Relaxed structures from a DFT study of interstitial H in amorphous In-Ga-Zn oxide (In:Ga:Zn = 1:4:1)

They can include metastable forms and reference structures, such as a clean host or a free molecule. Learned potentials proposed many of the starting structures, and made any amorphous part.

A periodic cell (Ga48HIn12O102Zn12, charge +1), relaxed in r2SCAN:
175
Lattice="12.8658 0 0 0 12.8658 0 0 0 12.8658" pbc="T T T"
Zn 3.422 7.791 -0.001
O 10.297 1.534 0.112
O 4.742 6.375 0.07
Ga 9.752 6.703 0.328
O 7.411 1.877 0.448
O 12.528 3.478 0.408
O 1.78 6.874 0.508
Zn 7.951 10.042 0.538
Ga 8.764 0.602 0.615
In 6.66 7.136 0.593
Ga 7.998 3.831 0.737
O 4.198 0.526 0.766
Zn 4.711 4.567 0.792
O 0.038 9.303 0.791
Ga 4.204 11.366 0.791
O 9.668 4.784 0.885
O 11.504 6.985 0.887
O 2.313 11.605 1.107
Zn 12.05 5.152 1.189
Ga 5.709 1.582 1.262
Ga 11.554 2.177 1.319
O 6.506 9.039 1.421
In 2.033 0.836 1.457
O 6.723 5.156 1.465
O 12.802 0.908 1.807
O 3.078 4.488 1.858
O 9.261 10.021 1.977
Ga 1.959 5.895 2.073
O 9.002 6.965 2.134
O 5.33 3.062 2.291
O 9.231 0.33 2.403
Ga 12.412 9.569 2.487
O 8.133 3.337 2.641
O 4.578 10.887 2.586
O 11.716 11.321 2.637
O 6.369 0.499 2.684
O 0.365 5.336 2.733
O 11 3.055 2.824
Ga 9.88 11.527 2.76
O 2.423 2.093 3.039
In 9.48 4.976 3.017
Ga 9.505 8.481 2.968
Ga 5.764 9.448 3.03
O 2.858 7.162 3.116
Zn 2.625 10.84 3.137
Ga 3.753 3.405 3.273
Ga 6.505 4.292 3.299
O 1.155 9.638 3.289
Ga 12.815 12.637 3.269
O 11.189 8.77 3.631
O 1.728 12.533 3.641
In 8.029 1.514 3.81
O 5.724 7.731 3.756
O 4.813 4.888 4.012
Ga 5.668 12.268 3.991
Ga 4.3 6.605 4.124
O 6.568 10.648 4.239
O 7.659 5.494 4.307
Ga 1.95 8.311 4.321
Ga 11.335 2.295 4.449
O 8.354 8.647 4.423
O 11.844 0.489 4.648
Ga 2.773 0.988 4.566
O 10.646 5.536 4.564
O 9.476 11.422 4.58
O 4.131 2.271 4.792
In 12.788 5.477 4.787
O 0.365 7.521 4.751
O 3.258 9.57 4.764
O 6.84 3.064 4.9
Ga 7.321 7.2 4.922
O 4.062 12.415 4.989
O 9.659 1.968 5.165
Ga 8.119 10.295 5.229
O 6.717 0.44 5.298
O 12.494 3.356 5.377
Ga 11.953 8.825 5.412
O 12.293 10.685 5.637
Ga 10.982 11.945 5.557
O 3.428 7.065 5.728
Ga 5.632 1.964 5.766
O 1.749 4.906 5.938
Ga 3.495 10.927 5.981
Zn 7.583 4.384 6.099
O 1.874 1.518 6.179
Ga 1.146 3.233 6.416
Ga 10.138 5.676 6.355
O 6.228 7.471 6.361
O 8.696 6.818 6.512
H 9.701 8.206 6.509
O 10.371 8.934 6.523
O 1.834 11.497 6.614
Ga 4.602 8.203 6.706
O 11.871 6.011 6.813
O 0.291 8.661 6.95
Ga 9.721 2.366 6.985
O 9.331 4.154 6.987
O 4.74 10.014 6.968
O 8.042 10.737 6.993
Zn 7.667 12.692 6.973
Ga 2.773 5.955 7.2
O 10.28 12.317 7.194
Ga 0.531 10.401 7.366
Ga 1.932 0.274 7.53
O 5.184 2.244 7.503
O 6.537 5.057 7.545
O 8.253 1.535 7.646
O 11.279 1.943 7.896
Ga 7.311 6.827 7.861
Ga 12.693 7.188 7.911
Zn 9.917 10.298 7.934
O 3.536 4.462 8.046
O 3.941 7.383 8.205
O 6.229 12.487 8.245
O 0.949 3.314 8.276
O 3.483 12.555 8.334
Ga 11.513 0.028 8.437
Ga 5.374 3.975 8.434
O 1.507 6.66 8.5
In 6.253 10.415 8.469
O 12.008 10.854 8.508
O 7.152 8.558 8.606
O 0.522 0.302 8.679
Ga 4.959 0.867 8.839
O 1.9 9.848 8.881
Ga 12.102 3.182 9
Ga 2.584 8.138 9.235
Ga 2.54 3.52 9.274
Ga 7.961 1.716 9.438
O 11.226 4.709 9.439
O 11.706 7.688 9.38
O 8.11 6.418 9.502
Ga 3.081 11.173 9.547
O 3.478 2.013 9.668
O 6.398 2.649 9.667
O 4.487 10.056 9.824
O 9.345 2.788 10.022
O 9.822 9.921 9.989
O 10.965 0.054 10.199
O 5.134 4.822 10.163
In 9.021 4.785 10.263
In 11.999 9.688 10.266
O 8.148 0.272 10.514
Ga 11.601 6.194 10.455
In 8.123 8.39 10.46
O 12.483 2.28 10.642
O 7.041 10.469 10.552
O 5.26 0.258 10.657
In 0.448 0.171 10.812
Zn 4.974 6.596 10.765
O 3.135 7.351 10.822
Zn 9.496 11.696 10.79
O 1.977 4.107 10.943
O 2.404 12.052 11.027
Zn 10.525 1.742 11.09
Ga 6.026 3.595 11.211
Zn 1.874 6.008 11.226
O 0.701 8.681 11.275
Ga 6.752 12.18 11.279
O 10.034 6.241 11.395
O 6.077 8.062 11.418
Ga 5.304 9.756 11.456
In 3.695 1.217 11.603
O 12.62 11.281 11.579
O 0.032 5.992 11.686
O 7.587 4.333 11.845
Ga 0.749 3.13 11.883
O 1.661 1.516 12.298
In 1.453 10.392 12.436
O 4.921 2.875 12.488
O 8.492 8.075 12.58
O 3.646 9.688 12.645
O 5.739 11.23 12.619
O 8.471 11.821 12.647
Ga 0.124 7.641 12.793

A periodic cell (Ga48HIn12O102Zn12, charge +1), relaxed in HSE06:
175
Lattice="12.8658 0 0 0 12.8658 0 0 0 12.8658" pbc="T T T"
O 10.304 1.518 0.119
O 4.743 6.39 0.068
Ga 9.758 6.699 0.338
O 12.529 3.472 0.39
O 7.415 1.888 0.476
O 1.776 6.887 0.528
Zn 7.957 10.045 0.547
Ga 8.763 0.605 0.618
In 6.648 7.146 0.57
O 4.217 0.534 0.75
Ga 7.988 3.846 0.753
Zn 4.711 4.584 0.801
O 0.018 9.323 0.78
Ga 4.206 11.362 0.777
O 9.655 4.791 0.906
O 11.509 6.985 0.883
O 2.322 11.614 1.086
Zn 12.074 5.155 1.18
Ga 5.715 1.584 1.28
Ga 11.562 2.174 1.313
In 2.045 0.827 1.437
O 6.517 9.029 1.427
O 6.723 5.179 1.469
O 12.823 0.915 1.794
O 3.079 4.49 1.867
O 9.261 10.028 1.988
Ga 1.964 5.896 2.083
O 9.029 6.976 2.147
O 5.338 3.073 2.29
O 9.198 0.328 2.411
Ga 12.396 9.593 2.473
O 4.575 10.873 2.567
O 11.706 11.342 2.633
O 6.358 0.518 2.711
O 8.128 3.36 2.66
O 0.373 5.334 2.738
O 10.999 3.032 2.817
Ga 9.871 11.538 2.763
O 2.47 2.061 3.012
In 9.467 5 3.02
Ga 9.506 8.494 2.98
Ga 5.766 9.455 3.025
O 2.851 7.148 3.144
Zn 2.623 10.843 3.128
O 1.149 9.636 3.245
Ga 3.765 3.401 3.268
Ga 6.503 4.311 3.302
Ga 12.815 12.652 3.255
O 11.192 8.785 3.627
O 1.721 12.531 3.636
In 8.02 1.536 3.813
O 5.711 7.755 3.784
O 4.811 4.9 3.999
Ga 5.675 12.279 4.012
Ga 4.3 6.614 4.146
O 6.573 10.66 4.228
O 7.653 5.513 4.309
Ga 1.92 8.323 4.288
Ga 11.324 2.292 4.445
O 8.351 8.656 4.431
O 11.841 0.488 4.635
Ga 2.778 0.978 4.554
O 10.652 5.513 4.557
O 9.486 11.414 4.58
O 4.122 2.275 4.799
In 12.789 5.474 4.785
O 0.358 7.52 4.752
O 3.222 9.565 4.751
O 6.833 3.076 4.906
Ga 7.315 7.214 4.926
O 4.056 12.395 4.979
O 9.653 1.952 5.167
Ga 8.118 10.307 5.228
O 6.708 0.46 5.309
O 12.493 3.348 5.363
Ga 11.948 8.827 5.409
Ga 10.994 11.94 5.547
O 12.297 10.678 5.638
Ga 5.624 1.983 5.77
O 3.463 7.041 5.765
O 1.741 4.89 5.936
Ga 3.49 10.9 5.972
Zn 7.58 4.404 6.1
O 1.869 1.505 6.164
Ga 10.145 5.661 6.344
Ga 1.135 3.219 6.406
O 6.249 7.464 6.379
O 8.713 6.809 6.512
H 9.706 8.199 6.505
O 10.369 8.927 6.52
O 1.839 11.472 6.622
Ga 4.624 8.171 6.748
O 11.871 6.005 6.803
O 0.272 8.653 6.947
Ga 9.715 2.357 6.984
O 9.336 4.141 6.961
O 4.738 9.989 6.955
O 8.033 10.743 6.988
Zn 7.636 12.699 6.989
Ga 2.772 5.934 7.192
O 10.303 12.297 7.186
Ga 0.529 10.383 7.371
Ga 1.914 0.257 7.508
O 5.199 2.243 7.514
O 6.551 5.061 7.564
O 8.276 1.514 7.681
O 11.269 1.942 7.902
Ga 7.343 6.822 7.868
Ga 12.688 7.179 7.904
Zn 9.924 10.295 7.931
O 3.541 4.457 8.051
O 3.958 7.372 8.244
O 6.198 12.465 8.248
O 0.951 3.291 8.266
O 3.453 12.562 8.339
Ga 11.503 0.026 8.437
Ga 5.384 3.978 8.446
O 1.511 6.658 8.468
In 6.248 10.402 8.463
O 12.017 10.838 8.518
O 7.15 8.551 8.614
O 0.509 0.291 8.66
Ga 4.935 0.854 8.831
O 1.911 9.826 8.869
Ga 12.109 3.167 9.003
Ga 2.57 8.116 9.227
Ga 2.536 3.513 9.264
O 11.73 7.673 9.388
Ga 7.968 1.734 9.462
O 11.253 4.694 9.457
O 8.155 6.429 9.506
Ga 3.071 11.162 9.537
O 3.485 2.023 9.674
O 6.417 2.681 9.674
O 4.499 10.083 9.816
O 9.822 9.912 9.996
O 9.345 2.804 10.054
O 10.945 0.046 10.188
O 5.143 4.84 10.161
In 9.027 4.793 10.296
In 11.988 9.686 10.271
O 8.13 0.286 10.534
Ga 11.611 6.186 10.463
In 8.116 8.398 10.459
O 7.044 10.475 10.54
O 12.5 2.245 10.636
O 5.247 0.278 10.65
Zn 4.954 6.623 10.732
In 0.46 0.152 10.784
O 3.109 7.348 10.824
Zn 9.485 11.693 10.808
O 1.957 4.097 10.928
O 2.376 12.02 11.01
Zn 10.533 1.728 11.093
Ga 6.033 3.623 11.21
Zn 1.874 5.991 11.257
O 0.687 8.703 11.284
Ga 6.73 12.182 11.25
O 10.057 6.217 11.415
O 6.07 8.076 11.409
Ga 5.295 9.764 11.447
In 3.724 1.267 11.61
O 12.607 11.292 11.568
O 0.036 6.011 11.698
Ga 0.754 3.1 11.876
O 7.589 4.343 11.859
O 1.691 1.511 12.29
In 1.434 10.409 12.428
O 4.93 2.902 12.482
O 8.481 8.046 12.571
O 3.645 9.697 12.631
O 5.736 11.233 12.599
O 8.484 11.822 12.657
Ga 0.124 7.656 12.799
Zn 3.413 7.8 12.854

A periodic cell (Ga48HIn12O102Zn12, charge -1), relaxed in r2SCAN:
175
Lattice="12.8658 0 0 0 12.8658 0 0 0 12.8658" pbc="T T T"
Zn 3.325 7.78 0.008
O 10.284 1.55 0.091
O 4.721 6.39 0.09
O 7.418 1.902 0.422
O 12.493 3.536 0.386
Ga 9.733 6.722 0.368
Ga 8.752 0.616 0.614
Zn 7.925 10.055 0.65
O 4.184 0.604 0.694
O 1.749 6.92 0.665
In 6.612 7.151 0.666
Ga 4.157 11.476 0.737
Ga 7.995 3.861 0.751
Zn 4.694 4.562 0.789
O 11.511 6.986 0.828
O 9.665 4.813 0.89
O 0.172 9.28 0.912
O 2.243 11.708 1.054
Ga 5.729 1.581 1.237
Ga 11.527 2.225 1.294
Zn 12.02 5.174 1.251
In 2.003 0.944 1.416
O 6.449 9.066 1.442
O 6.717 5.167 1.49
O 12.777 0.967 1.813
O 3.078 4.456 1.87
O 9.276 9.997 2.036
Ga 1.93 5.841 2.132
O 5.345 3.059 2.244
O 9.081 6.959 2.212
O 9.292 0.331 2.381
O 8.149 3.338 2.637
H 3.914 8.914 2.568
Ga 12.546 9.563 2.598
O 4.468 11.286 2.565
O 11.788 11.304 2.63
O 6.417 0.52 2.652
Ga 9.952 11.523 2.73
O 10.976 3.067 2.823
O 0.331 5.264 2.774
Ga 5.389 9.302 2.934
Zn 2.593 10.926 2.992
O 2.404 2.091 3.073
In 9.483 4.986 3.081
Ga 9.563 8.466 3.063
Ga 3.781 3.344 3.266
Ga 6.528 4.259 3.325
O 2.803 6.991 3.298
Ga 12.795 12.688 3.267
O 1.289 9.665 3.482
O 11.262 8.79 3.665
O 1.688 12.546 3.661
In 8.049 1.487 3.807
O 5.753 7.581 3.826
Ga 5.579 12.253 3.882
O 4.83 4.755 4.047
O 6.346 10.544 4.089
Ga 4.319 6.462 4.188
O 7.649 5.491 4.322
Ga 11.299 2.249 4.435
Ga 2.008 8.243 4.455
O 8.387 8.627 4.511
O 9.423 11.422 4.518
O 11.753 0.425 4.636
Ga 2.79 0.938 4.58
O 10.66 5.662 4.584
O 4.247 2.108 4.695
In 12.783 5.411 4.84
O 0.396 7.461 4.782
O 6.894 3.03 4.919
Ga 7.243 7.204 4.999
Ga 7.927 10.367 4.965
O 4.038 12.354 5.047
O 9.629 2.05 5.165
O 6.777 0.332 5.259
O 12.495 3.27 5.33
O 3.295 9.3 5.304
Ga 12.002 8.704 5.481
Ga 10.89 11.873 5.612
Ga 5.718 1.872 5.748
O 3.522 6.806 5.814
O 12.143 10.574 5.771
O 1.756 4.822 5.916
Zn 7.686 4.405 6.096
O 1.908 1.509 6.177
Ga 3.505 10.968 6.155
Ga 1.111 3.189 6.409
Ga 10.211 6.021 6.381
O 6.167 7.647 6.494
O 10.643 8.051 6.528
O 8.471 6.75 6.564
Ga 4.437 8.302 6.601
O 1.768 11.497 6.628
O 8.017 10.603 6.767
O 11.987 5.771 6.916
Ga 9.738 2.506 6.988
O 9.429 4.315 6.961
O 0.483 8.616 7.003
Zn 7.948 12.685 6.954
O 4.791 10.101 7.148
O 10.168 12.541 7.119
Zn 9.063 8.835 7.176
Ga 2.721 5.904 7.25
Ga 1.888 0.272 7.532
O 5.183 2.202 7.452
O 6.459 5.008 7.475
Ga 0.513 10.369 7.46
O 8.227 1.667 7.597
O 11.236 1.997 7.94
Ga 7.144 6.747 7.914
Ga 12.722 7.134 7.896
O 3.535 4.424 8.05
O 3.826 7.524 8.176
O 6.409 12.521 8.208
O 3.527 12.565 8.239
O 0.919 3.267 8.262
Ga 5.344 3.92 8.407
In 6.444 10.428 8.378
Ga 11.437 12.823 8.431
O 7.655 8.648 8.537
O 1.424 6.361 8.56
O 12.029 10.925 8.578
O 0.483 0.365 8.671
Ga 5.034 0.844 8.776
Ga 12.072 3.24 8.993
O 1.905 10.018 8.976
Ga 2.504 3.486 9.243
Ga 7.953 1.683 9.401
O 11.718 7.704 9.35
Ga 3.022 8.575 9.409
O 3.477 2 9.609
O 11.162 4.715 9.57
O 7.841 6.368 9.597
Ga 3.108 11.344 9.591
O 6.361 2.592 9.658
O 4.327 9.97 9.899
O 9.265 2.804 10.049
O 5.159 4.821 10.133
O 10.929 0.078 10.209
In 8.992 4.815 10.261
In 11.923 9.713 10.299
O 8.153 0.248 10.512
Zn 1.688 6.147 10.535
Ga 11.556 6.269 10.484
O 6.929 10.457 10.481
O 5.205 0.179 10.577
In 8.222 8.339 10.585
O 12.462 2.338 10.651
O 9.851 9.803 10.652
In 0.412 0.245 10.798
O 3.132 7.402 10.841
O 1.952 4.19 10.853
Zn 4.942 6.537 10.873
Zn 9.534 11.676 10.883
O 2.423 12.226 11.037
Zn 10.51 1.786 11.061
Ga 6.048 3.603 11.182
Ga 6.735 12.166 11.239
O 9.937 6.395 11.347
O 0.648 8.737 11.32
O 6.078 8.065 11.378
In 3.687 1.273 11.548
Ga 5.29 9.741 11.493
O 0.083 6.051 11.608
O 12.633 11.36 11.605
Ga 0.736 3.264 11.851
O 7.585 4.349 11.856
O 1.662 1.656 12.294
O 4.923 2.906 12.441
In 1.414 10.42 12.447
O 5.697 11.255 12.587
O 8.412 8.023 12.713
O 3.601 9.727 12.659
O 8.391 11.83 12.696
Ga 0.177 7.633 12.807

A periodic cell (Ga48HIn12O102Zn12, charge -1), relaxed in HSE06:
175
Lattice="12.8658 0 0 0 12.8658 0 0 0 12.8658" pbc="T T T"
Zn 3.328 7.803 0.001
O 10.286 1.568 0.104
O 4.731 6.408 0.077
O 12.49 3.545 0.372
Ga 9.746 6.708 0.386
O 7.427 1.896 0.453
Ga 8.769 0.61 0.623
In 6.612 7.153 0.648
O 4.214 0.606 0.654
O 1.758 6.966 0.697
Zn 7.972 10.034 0.664
Ga 4.193 11.485 0.706
Ga 7.99 3.859 0.762
Zn 4.695 4.573 0.785
O 11.526 6.988 0.822
O 9.651 4.813 0.909
O 0.165 9.309 0.914
O 2.267 11.721 1.024
Ga 5.741 1.569 1.249
Ga 11.531 2.239 1.294
Zn 12.063 5.189 1.25
In 2.005 0.935 1.397
O 6.457 9.058 1.429
O 6.717 5.179 1.484
O 12.785 0.977 1.798
O 3.084 4.473 1.874
Ga 1.95 5.863 2.143
O 9.276 9.976 2.09
O 5.351 3.061 2.228
O 9.119 6.96 2.23
O 9.278 0.346 2.408
O 4.488 11.295 2.532
H 3.924 8.929 2.598
Ga 12.544 9.588 2.602
O 11.775 11.319 2.634
O 6.41 0.533 2.68
O 8.146 3.352 2.65
Ga 9.935 11.532 2.718
O 10.976 3.06 2.827
O 0.355 5.281 2.784
Ga 5.415 9.297 2.93
O 2.441 2.069 3.034
Zn 2.605 10.944 2.955
In 9.477 4.994 3.083
Ga 9.588 8.455 3.101
Ga 3.793 3.34 3.247
Ga 6.531 4.269 3.319
O 2.818 6.996 3.321
Ga 12.786 12.707 3.251
O 1.302 9.677 3.458
O 1.679 12.553 3.634
O 11.291 8.785 3.676
In 8.043 1.497 3.811
O 5.757 7.589 3.848
Ga 5.576 12.245 3.879
O 4.834 4.756 4.022
O 6.358 10.548 4.077
Ga 4.332 6.461 4.204
O 7.643 5.498 4.322
Ga 11.282 2.251 4.441
Ga 2.003 8.262 4.431
O 8.393 8.623 4.532
O 9.429 11.417 4.515
O 11.755 0.431 4.629
Ga 2.785 0.932 4.558
O 10.666 5.647 4.576
O 4.229 2.112 4.695
In 12.785 5.42 4.84
O 0.415 7.466 4.808
O 6.888 3.033 4.915
Ga 7.242 7.206 5.015
Ga 7.938 10.368 4.953
O 4.02 12.331 5.021
O 9.619 2.031 5.177
O 6.761 0.342 5.268
O 12.487 3.274 5.317
O 3.28 9.268 5.333
Ga 12.008 8.702 5.499
Ga 10.896 11.874 5.597
Ga 5.706 1.885 5.732
O 3.575 6.761 5.843
O 12.136 10.57 5.787
O 1.744 4.812 5.916
O 1.887 1.499 6.147
Zn 7.682 4.412 6.094
Ga 3.492 10.95 6.146
Ga 1.094 3.18 6.393
Ga 10.213 6.007 6.368
O 6.177 7.646 6.518
O 10.637 8.039 6.517
O 8.475 6.732 6.56
Ga 4.438 8.285 6.617
O 1.756 11.474 6.615
O 8.005 10.601 6.755
O 9.431 4.3 6.939
O 11.981 5.773 6.909
Ga 9.725 2.494 7.001
O 0.458 8.612 7.033
Zn 7.921 12.691 6.961
O 4.789 10.098 7.14
O 10.168 12.526 7.105
Ga 2.713 5.889 7.243
Zn 9.065 8.826 7.171
O 5.19 2.212 7.442
Ga 1.846 0.255 7.492
O 6.471 5.004 7.491
Ga 0.508 10.361 7.482
O 8.24 1.643 7.648
Ga 7.171 6.733 7.921
Ga 12.716 7.118 7.906
O 11.216 1.988 7.953
O 3.535 4.427 8.061
O 0.908 3.237 8.245
O 3.794 7.547 8.185
O 3.488 12.58 8.209
In 6.454 10.406 8.332
O 6.402 12.513 8.251
Ga 5.342 3.926 8.412
Ga 11.399 12.791 8.437
O 1.415 6.328 8.548
O 7.668 8.637 8.538
O 0.447 0.339 8.639
O 12.019 10.904 8.599
Ga 4.987 0.849 8.732
Ga 12.073 3.212 8.997
O 1.908 10.044 8.973
Ga 2.482 3.486 9.225
Ga 7.941 1.682 9.444
O 11.731 7.682 9.371
Ga 3.022 8.611 9.417
O 3.464 2.018 9.599
O 11.189 4.686 9.605
O 7.901 6.363 9.593
Ga 3.107 11.379 9.591
O 6.343 2.588 9.667
O 4.307 9.996 9.912
O 9.257 2.802 10.076
O 5.186 4.847 10.123
O 10.871 0.058 10.202
In 9.009 4.806 10.3
In 11.9 9.702 10.309
O 6.909 10.465 10.421
O 5.084 0.157 10.513
Zn 1.694 6.151 10.52
Ga 11.572 6.25 10.504
O 8.09 0.28 10.621
In 8.236 8.32 10.578
O 12.476 2.294 10.652
O 9.841 9.773 10.658
In 0.395 0.223 10.756
O 1.918 4.184 10.829
O 3.124 7.424 10.838
Zn 4.928 6.557 10.868
Zn 9.531 11.656 10.998
O 2.377 12.243 11.02
Zn 10.508 1.768 11.071
Ga 6.619 12.175 11.085
Ga 6.049 3.621 11.174
O 0.641 8.778 11.334
O 9.963 6.357 11.373
O 6.096 8.078 11.361
In 3.676 1.325 11.541
Ga 5.301 9.745 11.48
O 0.11 6.089 11.618
O 12.606 11.375 11.601
Ga 0.736 3.242 11.848
O 7.587 4.335 11.864
O 1.69 1.677 12.309
O 4.915 2.931 12.42
In 1.387 10.456 12.447
O 5.743 11.284 12.539
O 8.415 7.983 12.707
O 3.636 9.754 12.652
Ga 0.188 7.659 12.816
O 8.597 11.777 12.796

A periodic cell (Ga48HIn12O102Zn12, charge -1), relaxed in r2SCAN:
175
Lattice="12.8658 0 0 0 12.8658 0 0 0 12.8658" pbc="T T T"
O 10.29 1.602 0.137
O 8.802 11.716 0.07
O 12.521 3.556 0.406
Ga 9.776 6.688 0.4
O 7.417 1.854 0.487
In 6.606 7.109 0.528
Ga 8.789 0.599 0.638
O 1.797 6.917 0.561
Zn 8.085 9.937 0.61
O 4.216 0.487 0.746
Ga 7.99 3.836 0.739
Zn 4.697 4.549 0.733
Ga 4.206 11.326 0.735
O 11.559 6.989 0.838
O 9.648 4.783 0.888
O 0.2 9.277 0.894
O 2.299 11.626 1.071
Ga 5.71 1.552 1.267
Ga 11.547 2.255 1.324
Zn 12.133 5.21 1.253
In 2.027 0.868 1.446
O 6.472 9.023 1.361
O 6.711 5.167 1.459
O 12.789 0.977 1.82
O 3.122 4.542 1.892
Ga 1.992 5.953 2.098
O 9.146 6.936 2.233
O 9.257 9.938 2.15
O 5.35 3.06 2.257
O 9.288 0.375 2.446
O 4.44 10.751 2.521
O 8.145 3.356 2.646
Ga 12.536 9.559 2.576
O 11.774 11.303 2.609
O 6.366 0.505 2.726
Ga 9.925 11.53 2.681
O 0.413 5.369 2.793
O 10.999 3.093 2.859
Ga 5.694 9.412 2.946
O 2.453 2.111 3.039
Zn 2.563 10.879 3.031
In 9.504 4.971 3.068
O 2.924 7.245 3.084
Ga 9.616 8.412 3.133
Ga 3.795 3.397 3.264
Ga 6.535 4.308 3.296
Ga 12.785 12.681 3.257
O 1.236 9.652 3.519
O 1.71 12.571 3.597
O 11.317 8.756 3.694
In 8.063 1.533 3.827
O 5.712 7.742 3.772
O 4.848 4.84 4.023
Ga 4.321 6.546 4.072
O 6.503 10.669 4.098
Ga 5.687 12.336 4.078
O 7.622 5.559 4.293
Ga 11.297 2.253 4.47
Ga 2.046 8.235 4.463
O 8.377 8.628 4.524
O 9.493 11.441 4.516
Ga 2.788 0.992 4.556
O 10.632 5.683 4.589
O 11.799 0.444 4.653
O 4.222 2.198 4.751
In 12.746 5.437 4.848
O 6.907 3.093 4.91
O 0.457 7.459 4.88
O 4.029 12.366 4.945
Ga 7.236 7.23 5.049
Ga 8.059 10.38 5.01
O 9.63 2.045 5.207
O 3.341 9.419 5.168
O 12.488 3.296 5.342
O 6.767 0.432 5.368
Ga 12.047 8.735 5.516
O 3.393 6.892 5.627
Ga 10.933 11.895 5.619
Ga 5.715 2.009 5.778
O 12.178 10.598 5.796
O 1.727 4.851 5.895
Zn 7.699 4.491 6.088
Ga 3.494 11.03 6.147
O 1.893 1.526 6.15
Ga 1.11 3.213 6.408
Ga 10.155 6.046 6.391
O 6.077 7.68 6.432
O 10.627 8.066 6.49
Ga 4.377 8.375 6.483
O 8.394 6.765 6.609
O 1.762 11.536 6.594
O 8.021 10.656 6.794
O 11.927 5.789 6.917
Ga 9.724 2.519 7.035
O 9.418 4.321 6.962
Zn 7.974 12.695 7.021
O 0.443 8.649 7.098
O 4.802 10.158 7.094
O 10.175 12.549 7.115
Ga 2.59 6.022 7.192
Zn 9.072 8.766 7.239
O 6.452 5.02 7.44
Ga 1.877 0.3 7.527
O 5.191 2.314 7.49
Ga 0.547 10.412 7.522
O 8.256 1.646 7.7
Ga 12.648 7.14 7.921
O 3.394 7.716 7.899
O 11.233 1.996 7.963
O 3.456 4.561 8.042
Ga 6.951 6.8 8.034
O 3.549 12.639 8.177
O 0.941 3.228 8.261
Ga 5.236 4.045 8.314
O 6.456 12.552 8.349
In 6.447 10.416 8.351
O 7.682 8.681 8.543
Ga 11.409 12.821 8.45
O 1.285 6.255 8.562
O 12.015 10.936 8.605
O 0.464 0.361 8.66
Ga 5.051 0.941 8.815
Ga 12.106 3.214 9.009
H 5.575 7.086 8.957
O 1.937 10.188 9.001
Ga 2.509 3.529 9.25
O 11.641 7.697 9.379
Ga 2.977 8.681 9.368
Ga 7.989 1.556 9.508
O 8.051 6.372 9.539
O 3.471 2.033 9.642
O 11.18 4.665 9.601
Ga 3.259 11.47 9.635
O 6.309 2.213 9.835
O 4.363 9.96 9.864
O 9.257 2.746 10.11
O 5.185 4.652 10.093
O 10.885 0.078 10.228
In 9.01 4.763 10.281
In 11.916 9.704 10.305
O 6.928 10.444 10.446
Zn 1.693 6.159 10.496
Ga 11.551 6.236 10.492
Zn 5.082 6.558 10.54
O 4.923 12.799 10.501
In 8.321 8.277 10.563
O 12.498 2.309 10.677
O 3.197 7.378 10.669
O 9.865 9.775 10.697
In 0.375 0.205 10.781
O 8.114 0.197 10.762
O 1.953 4.198 10.87
Zn 10.555 1.794 11.115
Zn 9.58 11.645 11.078
Ga 6.568 12.145 11.072
O 2.363 12.222 11.065
Ga 6.036 3.451 11.17
O 0.701 8.751 11.277
O 9.965 6.317 11.404
O 6.181 8.045 11.393
Ga 5.359 9.697 11.462
In 3.639 1.243 11.585
O 0.1 6.077 11.59
O 12.593 11.345 11.638
O 7.545 4.268 11.836
Ga 0.769 3.246 11.878
O 1.683 1.656 12.361
In 1.431 10.43 12.414
O 4.906 2.811 12.477
O 3.669 9.665 12.59
O 5.782 11.243 12.581
Zn 3.38 7.683 12.667
O 8.479 8.002 12.721
O 4.759 6.298 12.758
Ga 0.205 7.646 12.771
